Relaxed structures from a DFT study of a Si dangling bond (backed by two Si and one O) near the interface of SiO2 on Si(001) (model 3)

They can include metastable forms and reference structures, such as a clean host or a free molecule. Learned potentials proposed many of the starting structures, and made any amorphous part.

A periodic cell (H5O69Si133, charge -1), relaxed in r2SCAN:
207
Lattice="10.8886 0 0 0 10.8886 0 0.5359 0.1607 30.0152" pbc="T T T"
O 2.831 8.151 0.171
O 8.341 2.684 0.262
Si 1.658 7.083 0.644
Si 4.301 4.072 0.673
Si 3.957 9.261 0.675
Si 7.26 1.548 0.784
Si 9.485 3.734 0.835
Si 7.551 7.41 0.756
Si 9.277 9.183 0.811
Si 0.809 0.58 1.083
Si 2.822 5.42 1.916
Si 5.659 2.748 2.043
Si 8.375 5.504 1.959
Si 0.142 8.211 2.04
Si 5.641 8.18 1.955
Si 2.862 10.859 2.012
Si 0.152 2.589 2.111
Si 8.338 10.865 2.136
Si 4.253 1.343 3.338
Si 1.493 4.072 3.344
Si 4.265 6.759 3.295
Si 7.001 4.148 3.377
Si 9.749 6.759 3.402
Si 1.535 9.514 3.41
Si 6.871 9.562 3.427
Si 9.685 1.314 3.5
Si 2.88 2.715 4.694
Si 5.592 5.443 4.729
Si 2.901 8.109 4.715
Si 8.31 8.152 4.7
Si 5.56 0.027 4.792
Si 8.313 2.735 4.768
Si 0.188 5.41 4.775
Si 0.172 10.842 4.792
Si 1.522 1.355 6.096
Si 6.946 1.379 6.126
Si 4.235 4.07 6.082
Si 9.694 4.065 6.123
Si 1.549 6.777 6.112
Si 6.957 6.808 6.091
Si 4.213 9.505 6.102
Si 9.667 9.492 6.108
Si 8.32 5.434 7.447
Si 0.158 8.139 7.447
Si 0.16 2.695 7.475
Si 5.587 2.73 7.468
Si 2.89 5.421 7.475
Si 5.593 8.168 7.458
Si 2.858 10.874 7.457
Si 8.319 10.883 7.46
Si 9.677 1.343 8.843
Si 4.218 1.361 8.798
Si 1.526 4.052 8.825
Si 6.963 4.082 8.824
Si 4.244 6.801 8.837
Si 9.69 6.78 8.805
Si 1.493 9.514 8.816
Si 6.943 9.535 8.821
Si 8.312 8.142 10.136
Si 2.889 2.705 10.189
Si 8.309 2.717 10.2
Si 5.616 5.44 10.191
Si 11.046 5.41 10.162
Si 2.86 8.169 10.184
Si 5.566 10.915 10.161
Si 11.038 10.863 10.194
Si 1.534 1.337 11.539
Si 1.517 6.757 11.525
Si 6.981 6.803 11.546
Si 9.642 9.484 11.509
Si 4.208 9.574 11.531
Si 6.893 1.385 11.553
Si 4.26 4.074 11.55
Si 9.694 4.076 11.555
Si 10.975 8.07 12.839
Si 5.594 8.209 12.826
Si 8.227 10.831 12.82
Si 11.073 2.697 12.875
Si 2.921 5.437 12.903
Si 8.339 5.439 12.932
Si 5.579 2.76 12.996
Si 2.868 10.908 12.964
Si 9.607 1.302 14.078
Si 1.442 9.418 14.136
Si 1.576 4.044 14.243
Si 4.291 6.88 14.214
Si 9.678 6.779 14.343
Si 6.898 9.514 14.266
Si 4.217 1.399 14.393
Si 6.983 4.147 14.355
Si 10.896 10.739 15.388
Si 8.389 2.664 15.545
Si 2.82 8.159 15.53
Si 11.114 5.38 15.606
Si 5.775 5.748 15.661
Si 8.275 8.184 15.651
Si 5.594 10.892 15.689
Si 3.06 2.962 15.771
O 1.083 0.874 16.091
Si 10.122 3.635 16.796
Si 7.279 1.138 16.938
Si 4.229 4.619 16.877
Si 1.801 6.549 16.907
Si 4.004 9.621 16.89
Si 9.417 9.749 16.912
Si 0.833 1.993 17.235
O 2.349 2.589 17.265
Si 6.92 7.124 17.262
O 3.026 5.597 17.447
O 8.36 10.896 17.453
H 3.1 10.55 17.627
O 6.766 1.984 18.241
O 5.025 3.996 18.156
H 9.728 4.003 18.169
O 1.082 7.192 18.223
O 10.003 8.984 18.244
Si 5.377 8.525 18.378
O 11.19 1.182 18.534
Si 6.323 3.396 18.895
O 7.565 4.448 18.922
O 9.559 6.425 18.963
Si 10.62 7.662 18.961
Si 7.98 6.019 19.141
O 5.979 9.813 19.231
O 4.772 7.505 19.528
Si 10.901 1.216 20.119
O 5.856 3.112 20.4
O 9.31 1.16 20.478
O 11.032 8.105 20.461
O 4.649 0.789 20.743
O 0.649 2.587 20.654
O 7.702 6.325 20.729
Si 5.631 10.398 20.706
O 0.681 10.758 20.741
O 3.244 2.952 20.955
Si 4.546 7.667 21.13
Si 4.702 2.339 21.217
O 1.592 4.949 21.346
Si 10.912 9.424 21.39
O 7.015 10.883 21.353
Si 1.777 3.333 21.529
O 3.018 7.26 21.463
O 4.888 9.206 21.525
Si 8.573 0.242 21.607
O 9.329 9.699 21.63
O 5.503 6.699 21.992
Si 6.997 6.121 22.183
Si 2.304 6.06 22.281
O 6.95 4.56 22.636
O 5.154 2.536 22.761
O 0.759 9.163 22.792
O 8.71 0.966 23.032
O 1.536 2.818 23.036
O 3.445 5.257 23.102
O 1.263 6.656 23.351
O 7.712 6.968 23.366
Si 6.157 3.507 23.594
H 1.972 3.239 23.786
Si 0.649 8.029 23.936
O 10.009 7.746 24.291
O 7.155 2.557 24.425
Si 8.043 1.206 24.479
Si 3.879 5.125 24.647
O 5.303 4.371 24.663
Si 8.56 7.233 24.725
O 7.135 10.8 24.89
O 1.436 8.523 25.23
O 2.708 4.202 25.285
O 4.002 6.576 25.329
O 9.271 1.46 25.485
O 8.674 5.84 25.55
O 7.939 8.398 25.669
O 5.422 8.797 25.738
H 2.878 10.542 25.739
Si 6.845 9.57 25.924
O 0.685 2.739 26.1
Si 4.512 7.64 26.446
Si 2.16 9.424 26.361
Si 10.098 2.263 26.609
Si 1.967 3.59 26.591
O 9.292 3.625 26.971
Si 8.909 5.2 27.026
O 3.232 8.41 27.073
O 3.009 2.61 27.328
O 1.037 9.996 27.363
O 6.88 10.233 27.403
O 5.201 4.093 27.474
O 1.575 4.841 27.525
O 5.336 6.782 27.551
O 10.117 6.038 27.741
O 10.286 1.204 27.811
O 7.526 5.331 27.84
O 5.249 1.426 27.863
Si 4.419 2.794 28.091
Si 5.944 5.389 28.134
Si 6.114 0.223 28.537
Si 11.166 10.894 28.478
Si 0.545 5.532 28.566
O 1.356 6.704 29.331
O 10.184 9.895 29.302
O 5.131 10.116 29.342
O 1.387 0.71 29.419
H 7.723 7.287 29.36
O 7.214 0.918 29.486
O 10.911 4.397 29.572
O 4.148 3.134 29.653
O 5.692 5.289 29.733

A periodic cell (H5O69Si133, net moment 1 μB), relaxed in r2SCAN:
207
Lattice="10.8886 0 0 0 10.8886 0 0.5359 0.1607 30.0152" pbc="T T T"
O 8.33 2.695 0.242
O 2.82 8.171 0.156
Si 4.349 4.103 0.648
Si 1.656 7.09 0.612
Si 3.947 9.283 0.64
Si 1.441 1.315 0.758
Si 7.247 1.561 0.761
Si 9.459 3.759 0.808
Si 7.502 7.39 0.754
Si 9.193 9.135 0.768
Si 2.817 5.419 1.877
Si 5.61 8.19 1.938
Si 5.666 2.763 2.039
Si 8.352 5.511 1.951
Si 0.114 8.202 1.994
Si 2.861 10.867 2.022
Si 0.09 2.615 2.143
Si 8.302 10.856 2.105
Si 4.248 1.371 3.343
Si 1.499 4.081 3.336
Si 4.243 6.76 3.273
Si 6.991 4.157 3.377
Si 9.727 6.778 3.384
Si 1.477 9.537 3.387
Si 6.856 9.557 3.413
Si 9.66 1.274 3.501
Si 2.871 2.727 4.699
Si 8.307 2.735 4.745
Si 0.172 5.423 4.75
Si 5.576 5.456 4.722
Si 2.875 8.131 4.665
Si 8.293 8.159 4.695
Si 5.551 0.031 4.778
Si 0.155 10.845 4.817
Si 1.514 1.369 6.098
Si 6.938 1.388 6.111
Si 4.226 4.084 6.081
Si 9.685 4.068 6.104
Si 1.537 6.795 6.084
Si 6.941 6.814 6.086
Si 4.19 9.511 6.077
Si 9.644 9.49 6.113
Si 8.307 5.435 7.435
Si 0.144 8.138 7.441
Si 5.573 8.176 7.445
Si 2.849 10.878 7.449
Si 0.148 2.709 7.469
Si 5.579 2.739 7.458
Si 2.878 5.44 7.461
Si 8.3 10.891 7.457
Si 4.211 1.367 8.789
Si 9.664 1.353 8.837
Si 1.515 4.069 8.815
Si 6.953 4.088 8.819
Si 4.231 6.811 8.831
Si 9.678 6.778 8.798
Si 1.482 9.517 8.808
Si 6.922 9.543 8.814
Si 8.297 8.145 10.124
Si 2.881 2.716 10.177
Si 8.298 2.725 10.197
Si 5.605 5.447 10.183
Si 11.035 5.417 10.162
Si 2.849 8.177 10.181
Si 5.554 10.923 10.16
Si 11.026 10.868 10.186
Si 1.525 1.346 11.527
Si 4.251 4.081 11.544
Si 1.507 6.765 11.523
Si 6.97 6.808 11.539
Si 9.63 9.488 11.499
Si 4.197 9.581 11.529
Si 6.883 1.392 11.55
Si 9.684 4.082 11.553
Si 10.964 8.079 12.835
Si 5.586 8.215 12.822
Si 8.219 10.836 12.813
Si 11.066 2.702 12.87
Si 2.913 5.444 12.898
Si 8.329 5.447 12.928
Si 5.57 2.768 12.993
Si 2.857 10.917 12.957
Si 9.601 1.307 14.073
Si 1.434 9.427 14.133
Si 1.569 4.05 14.238
Si 4.285 6.885 14.211
Si 9.668 6.787 14.339
Si 6.892 9.52 14.262
Si 4.208 1.406 14.389
Si 6.974 4.154 14.352
Si 10.888 10.745 15.389
Si 8.383 2.67 15.539
Si 2.817 8.168 15.526
Si 11.107 5.386 15.601
Si 8.268 8.191 15.65
Si 5.769 5.755 15.66
Si 5.587 10.899 15.684
Si 3.053 2.969 15.769
O 1.073 0.884 16.089
Si 10.115 3.642 16.792
Si 7.271 1.147 16.935
Si 4.223 4.626 16.877
Si 1.795 6.558 16.901
Si 4.001 9.63 16.891
Si 9.41 9.756 16.914
Si 0.825 1.999 17.239
O 2.342 2.596 17.26
Si 6.913 7.132 17.261
O 3.018 5.605 17.438
O 8.352 10.904 17.447
H 3.091 10.562 17.614
O 6.757 1.994 18.234
O 5.018 4.006 18.156
H 9.714 4.016 18.161
O 1.078 7.206 18.212
O 9.996 8.993 18.245
Si 5.374 8.536 18.386
O 11.188 1.19 18.54
Si 6.316 3.403 18.895
O 7.559 4.455 18.917
O 9.559 6.432 18.953
Si 10.618 7.67 18.96
Si 7.981 6.024 19.133
O 5.983 9.819 19.242
O 4.763 7.514 19.528
Si 10.91 1.218 20.128
O 5.852 3.118 20.4
O 9.321 1.159 20.494
O 11.037 8.108 20.46
O 0.661 2.588 20.663
O 7.709 6.333 20.721
Si 5.645 10.396 20.725
O 0.694 10.758 20.744
O 4.662 0.787 20.765
O 3.253 2.955 20.992
Si 4.55 7.663 21.134
Si 4.714 2.339 21.233
O 1.586 4.951 21.384
Si 10.929 9.423 21.396
O 7.031 10.878 21.375
O 3.024 7.257 21.478
O 4.907 9.197 21.538
Si 8.59 0.239 21.624
Si 1.779 3.332 21.55
O 9.348 9.698 21.649
O 5.504 6.677 21.98
Si 7.003 6.115 22.171
Si 2.317 6.06 22.306
O 6.982 4.555 22.628
O 5.19 2.531 22.773
O 0.785 9.158 22.794
O 8.741 0.96 23.054
O 1.525 2.808 23.055
O 3.462 5.241 23.108
O 1.316 6.67 23.411
O 7.702 6.969 23.36
Si 6.196 3.507 23.594
H 1.992 3.207 23.797
Si 0.658 8.04 23.951
O 10.011 7.737 24.264
O 7.197 2.566 24.439
Si 8.069 1.205 24.495
Si 3.911 5.115 24.645
O 5.344 4.38 24.661
Si 8.566 7.226 24.705
O 7.149 10.804 24.9
O 2.759 4.174 25.301
O 4.01 6.568 25.332
O 1.371 8.57 25.28
O 9.284 1.427 25.535
O 8.691 5.829 25.53
O 7.946 8.384 25.665
O 5.425 8.807 25.716
H 2.849 10.569 25.779
Si 6.857 9.562 25.91
O 0.713 2.72 26.11
Si 4.521 7.65 26.426
Si 2.152 9.436 26.397
Si 10.127 2.254 26.628
Si 1.991 3.579 26.591
O 9.324 3.622 26.979
Si 8.928 5.197 27.002
O 3.241 8.412 27.065
O 3.02 2.61 27.373
O 5.217 4.128 27.442
O 6.888 10.205 27.404
O 1.586 4.833 27.52
O 5.363 6.813 27.54
O 1.092 10.002 27.481
O 10.127 6.042 27.727
O 5.291 1.441 27.796
O 7.55 5.337 27.828
O 10.35 1.229 27.867
Si 4.472 2.811 28.05
Si 5.969 5.418 28.106
Si 6.12 0.23 28.5
Si 0.553 5.535 28.543
Si 11.108 10.848 28.543
O 10.05 9.84 29.249
O 1.359 6.714 29.304
H 7.736 7.311 29.338
O 5.099 10.165 29.318
O 7.205 0.926 29.47
O 4.265 3.132 29.628
O 10.923 4.41 29.574
O 1.189 0.512 29.706
O 5.725 5.327 29.713

A periodic cell (H5O69Si133, net moment 1 μB), relaxed in r2SCAN:
207
Lattice="10.8886 0 0 0 10.8886 0 0.5359 0.1607 30.0152" pbc="T T T"
O 8.331 2.681 0.241
O 2.824 8.143 0.157
Si 1.653 7.072 0.626
Si 3.967 9.236 0.641
Si 4.297 4.072 0.658
Si 7.548 7.407 0.746
Si 7.247 1.548 0.763
Si 9.46 3.747 0.797
Si 9.259 9.172 0.801
Si 1.048 0.836 1.057
Si 2.818 5.417 1.903
Si 8.369 5.508 1.947
Si 5.64 8.173 1.943
Si 5.658 2.752 2.029
Si 0.141 8.195 2.029
Si 2.909 10.813 2.044
Si 8.316 10.866 2.126
Si 0.091 2.633 2.151
Si 4.26 6.752 3.286
Si 4.262 1.361 3.351
Si 1.508 4.078 3.354
Si 6.995 4.149 3.368
Si 9.739 6.763 3.398
Si 1.513 9.509 3.424
Si 6.867 9.553 3.423
Si 9.665 1.291 3.519
Si 2.877 2.713 4.708
Si 5.588 5.442 4.727
Si 2.899 8.106 4.705
Si 8.303 8.149 4.703
Si 8.303 2.737 4.763
Si 0.179 5.411 4.771
Si 0.167 10.84 4.817
Si 5.56 10.909 4.791
Si 1.521 1.356 6.109
Si 6.943 1.379 6.125
Si 4.235 4.072 6.086
Si 9.687 4.062 6.121
Si 1.546 6.777 6.108
Si 6.95 6.804 6.094
Si 4.206 9.502 6.1
Si 9.657 9.484 6.117
Si 8.314 5.431 7.45
Si 0.153 2.698 7.479
Si 5.584 2.728 7.47
Si 2.888 5.422 7.476
Si 0.153 8.132 7.451
Si 5.587 8.165 7.46
Si 2.857 10.869 7.462
Si 8.311 10.882 7.464
Si 9.671 1.342 8.847
Si 4.217 1.359 8.801
Si 1.522 4.055 8.827
Si 6.96 4.08 8.828
Si 4.24 6.8 8.841
Si 9.686 6.774 8.809
Si 1.49 9.509 8.819
Si 6.935 9.534 8.824
Si 8.306 8.139 10.137
Si 2.887 2.706 10.19
Si 8.305 2.716 10.205
Si 5.612 5.438 10.194
Si 11.042 5.408 10.169
Si 2.857 8.167 10.189
Si 5.563 10.914 10.168
Si 11.033 10.86 10.196
Si 1.531 1.336 11.538
Si 1.514 6.756 11.53
Si 6.978 6.8 11.549
Si 9.637 9.481 11.51
Si 4.205 9.572 11.536
Si 6.889 1.384 11.558
Si 4.257 4.073 11.554
Si 9.691 4.074 11.56
Si 10.971 8.07 12.842
Si 5.592 8.207 12.829
Si 8.224 10.829 12.821
Si 11.072 2.695 12.878
Si 2.918 5.436 12.906
Si 8.336 5.439 12.935
Si 5.577 2.76 13
Si 2.865 10.907 12.965
Si 9.605 1.3 14.079
Si 1.44 9.417 14.138
Si 1.574 4.042 14.246
Si 4.29 6.877 14.218
Si 9.675 6.778 14.346
Si 6.898 9.513 14.269
Si 4.215 1.399 14.395
Si 6.98 4.146 14.359
Si 10.895 10.738 15.391
Si 8.389 2.663 15.546
Si 2.82 8.159 15.531
Si 11.112 5.378 15.609
Si 5.774 5.747 15.665
Si 8.275 8.184 15.654
Si 5.593 10.892 15.689
Si 3.059 2.961 15.775
O 1.081 0.88 16.084
Si 10.121 3.633 16.8
Si 7.277 1.139 16.941
Si 4.228 4.619 16.883
Si 1.8 6.549 16.909
Si 4.003 9.623 16.891
Si 9.417 9.749 16.918
Si 0.832 1.99 17.239
O 2.348 2.586 17.266
Si 6.919 7.126 17.264
O 3.024 5.597 17.445
O 8.358 10.896 17.452
H 3.095 10.555 17.618
O 6.764 1.987 18.24
O 5.024 3.997 18.161
H 9.721 4.004 18.17
O 1.082 7.196 18.221
O 10.002 8.985 18.248
Si 5.376 8.53 18.382
O 11.192 1.17 18.532
Si 6.323 3.397 18.899
O 7.564 4.45 18.923
O 9.561 6.425 18.959
Si 10.621 7.662 18.965
Si 7.983 6.019 19.14
O 5.979 9.816 19.235
O 4.766 7.507 19.525
Si 10.906 1.208 20.119
O 5.859 3.11 20.404
O 9.316 1.152 20.479
O 11.035 8.102 20.465
O 0.655 2.583 20.645
O 7.706 6.332 20.727
Si 5.635 10.395 20.716
O 0.689 10.754 20.746
O 4.655 0.787 20.757
O 3.249 2.954 20.963
Si 4.544 7.663 21.128
Si 4.706 2.338 21.224
O 1.585 4.946 21.358
Si 10.922 9.42 21.396
O 7.023 10.874 21.364
Si 1.777 3.328 21.528
O 3.017 7.255 21.465
O 4.893 9.199 21.529
Si 8.581 0.236 21.611
O 9.341 9.696 21.645
O 5.498 6.685 21.981
Si 6.995 6.119 22.175
Si 2.31 6.054 22.286
O 6.964 4.559 22.631
O 5.162 2.539 22.768
O 0.773 9.154 22.797
O 8.723 0.967 23.037
O 1.53 2.804 23.033
O 3.456 5.243 23.095
O 1.295 6.654 23.382
O 7.692 6.971 23.367
Si 6.172 3.51 23.591
H 1.986 3.212 23.776
Si 0.65 8.023 23.94
O 10.007 7.723 24.269
O 7.171 2.563 24.429
Si 8.047 1.206 24.476
Si 3.894 5.12 24.636
O 5.324 4.38 24.665
Si 8.556 7.231 24.711
O 7.131 10.803 24.882
O 2.734 4.186 25.284
O 3.998 6.571 25.323
O 1.386 8.532 25.264
O 9.264 1.439 25.508
O 8.664 5.84 25.549
O 7.951 8.401 25.665
O 5.428 8.791 25.722
H 2.872 10.54 25.71
Si 6.849 9.567 25.904
O 0.682 2.744 26.081
Si 4.514 7.64 26.428
Si 2.165 9.429 26.356
Si 10.101 2.268 26.601
Si 1.966 3.59 26.573
O 9.293 3.625 26.972
Si 8.898 5.198 27.017
O 3.24 8.416 27.062
O 2.984 2.606 27.346
O 1.093 10.027 27.408
O 6.876 10.227 27.391
O 5.183 4.094 27.474
O 1.567 4.846 27.502
O 5.333 6.787 27.547
O 10.322 1.234 27.83
O 7.518 5.322 27.843
O 10.098 6.035 27.753
O 5.239 1.427 27.856
Si 4.406 2.793 28.082
Si 5.935 5.391 28.12
Si 6.108 0.22 28.512
Si 0.54 5.527 28.545
Si 11.184 10.918 28.489
O 1.344 6.698 29.323
H 7.758 7.316 29.337
O 10.21 9.928 29.327
O 5.118 10.119 29.325
O 1.391 0.732 29.467
O 7.204 0.907 29.477
O 10.929 4.381 29.563
O 4.14 3.123 29.655
O 5.684 5.293 29.725

A periodic cell (H5O69Si133, charge +1), relaxed in r2SCAN:
207
Lattice="10.8886 0 0 0 10.8886 0 0.5359 0.1607 30.0152" pbc="T T T"
O 2.81 8.14 0.147
O 8.335 2.669 0.227
Si 1.638 7.064 0.602
Si 3.972 9.211 0.615
Si 7.235 1.545 0.737
Si 4.274 4.059 0.664
Si 7.518 7.38 0.716
Si 9.45 3.752 0.765
Si 9.21 9.136 0.755
Si 1.306 1.113 1
Si 2.804 5.42 1.896
Si 8.36 5.505 1.923
Si 5.633 8.158 1.93
Si 5.657 2.747 2.017
Si 0.112 8.186 1.987
Si 2.955 10.806 2.051
Si 8.293 10.844 2.086
Si 0.077 2.68 2.173
Si 6.991 4.152 3.347
Si 4.255 6.749 3.273
Si 4.275 1.377 3.371
Si 1.522 4.095 3.379
Si 9.725 6.764 3.378
Si 1.46 9.52 3.395
Si 6.86 9.543 3.409
Si 9.662 1.241 3.494
Si 2.88 2.717 4.723
Si 8.32 2.742 4.724
Si 5.589 5.445 4.718
Si 2.899 8.132 4.665
Si 8.296 8.147 4.694
Si 0.168 5.428 4.766
Si 0.163 10.841 4.83
Si 5.57 10.904 4.788
Si 1.521 1.362 6.114
Si 6.962 1.382 6.104
Si 4.244 4.081 6.087
Si 9.688 4.062 6.11
Si 1.544 6.802 6.085
Si 6.948 6.805 6.088
Si 4.201 9.508 6.09
Si 9.647 9.478 6.116
Si 8.312 5.43 7.442
Si 0.154 8.137 7.448
Si 0.152 2.705 7.477
Si 5.6 2.732 7.458
Si 2.889 5.442 7.46
Si 5.583 8.167 7.451
Si 2.859 10.872 7.461
Si 8.313 10.887 7.461
Si 9.672 1.347 8.845
Si 4.228 1.363 8.791
Si 1.524 4.07 8.816
Si 6.964 4.083 8.827
Si 4.24 6.807 8.838
Si 9.688 6.773 8.802
Si 1.491 9.513 8.818
Si 6.931 9.539 8.816
Si 8.307 8.142 10.127
Si 2.894 2.718 10.175
Si 8.308 2.72 10.205
Si 5.613 5.442 10.189
Si 11.045 5.414 10.167
Si 2.859 8.172 10.189
Si 5.565 10.919 10.165
Si 11.035 10.865 10.194
Si 1.537 1.345 11.528
Si 1.516 6.761 11.53
Si 6.981 6.805 11.543
Si 9.639 9.483 11.505
Si 4.208 9.577 11.535
Si 6.892 1.388 11.557
Si 4.26 4.079 11.551
Si 9.695 4.078 11.559
Si 10.973 8.075 12.842
Si 5.597 8.211 12.827
Si 8.227 10.832 12.818
Si 11.078 2.699 12.874
Si 2.922 5.44 12.906
Si 8.339 5.445 12.933
Si 5.58 2.765 12.999
Si 2.868 10.916 12.96
Si 9.611 1.302 14.075
Si 1.445 9.424 14.135
Si 1.579 4.046 14.246
Si 4.296 6.881 14.217
Si 9.678 6.782 14.347
Si 6.903 9.516 14.268
Si 4.218 1.404 14.394
Si 6.985 4.152 14.358
Si 10.898 10.742 15.393
Si 8.396 2.667 15.541
Si 2.827 8.165 15.529
Si 11.116 5.38 15.608
Si 5.779 5.753 15.666
Si 8.279 8.189 15.656
Si 5.597 10.896 15.688
Si 3.063 2.964 15.778
O 1.082 0.886 16.083
Si 10.125 3.635 16.8
Si 7.281 1.145 16.939
Si 4.233 4.622 16.886
Si 1.804 6.556 16.907
Si 4.008 9.629 16.893
Si 9.421 9.754 16.922
Si 0.835 1.991 17.245
O 2.351 2.59 17.265
Si 6.922 7.133 17.268
O 3.028 5.603 17.44
O 8.361 10.902 17.449
H 3.096 10.565 17.608
O 6.768 1.995 18.234
O 5.028 4.005 18.164
H 9.716 4.011 18.165
O 1.087 7.205 18.216
O 10.006 8.991 18.251
Si 5.379 8.538 18.391
O 11.2 1.171 18.539
Si 6.327 3.402 18.901
O 7.568 4.456 18.923
O 9.569 6.43 18.957
Si 10.628 7.668 18.966
Si 7.991 6.024 19.141
O 5.981 9.823 19.245
O 4.765 7.514 19.53
Si 10.915 1.211 20.128
O 5.866 3.111 20.406
O 9.325 1.154 20.491
O 11.047 8.105 20.466
O 0.662 2.589 20.649
O 7.718 6.337 20.728
Si 5.642 10.399 20.729
O 4.66 0.79 20.774
O 0.697 10.757 20.76
O 3.259 2.969 20.974
Si 4.551 7.663 21.135
Si 4.713 2.344 21.231
O 1.579 4.949 21.397
Si 10.929 9.419 21.403
O 7.03 10.88 21.378
Si 1.782 3.329 21.538
O 3.027 7.251 21.483
O 4.906 9.197 21.541
Si 8.591 0.234 21.618
O 9.346 9.691 21.648
O 5.506 6.678 21.982
Si 7.004 6.119 22.172
Si 2.325 6.054 22.312
O 6.985 4.559 22.634
O 5.175 2.546 22.776
O 0.77 9.148 22.811
O 1.539 2.783 23.038
O 8.747 0.953 23.053
O 3.472 5.226 23.107
O 1.346 6.669 23.437
O 7.694 6.973 23.37
Si 6.194 3.51 23.592
H 2.031 3.163 23.772
Si 0.656 8.028 23.963
O 10.019 7.688 24.285
O 7.192 2.56 24.434
Si 8.049 1.191 24.478
Si 3.914 5.096 24.642
O 5.356 4.382 24.679
Si 8.557 7.222 24.712
O 7.116 10.793 24.868
O 2.777 4.133 25.296
O 3.985 6.544 25.345
O 1.341 8.581 25.305
O 9.243 1.393 25.555
O 8.642 5.833 25.562
O 7.959 8.401 25.666
O 5.43 8.766 25.714
H 2.885 10.553 25.728
Si 6.844 9.556 25.885
O 0.666 2.734 26.051
Si 4.511 7.625 26.426
Si 2.178 9.444 26.375
Si 10.099 2.256 26.601
Si 1.944 3.578 26.554
O 9.292 3.612 26.981
Si 8.87 5.178 27.018
O 3.246 8.414 27.064
O 2.909 2.591 27.404
O 6.856 10.229 27.373
O 5.116 4.085 27.492
O 1.528 4.855 27.452
O 1.171 10.064 27.492
O 5.324 6.779 27.559
O 7.484 5.269 27.844
O 10.052 6.021 27.788
O 10.375 1.26 27.863
O 5.191 1.42 27.863
Si 4.353 2.78 28.095
Si 5.905 5.372 28.117
Si 6.091 0.22 28.487
Si 0.523 5.518 28.522
Si 11.151 10.894 28.516
O 1.335 6.684 29.304
H 7.728 7.298 29.306
O 10.138 9.884 29.27
O 5.11 10.115 29.314
O 7.187 0.915 29.45
O 10.96 4.354 29.553
O 1.252 0.626 29.681
O 4.083 3.092 29.684
O 5.657 5.268 29.726
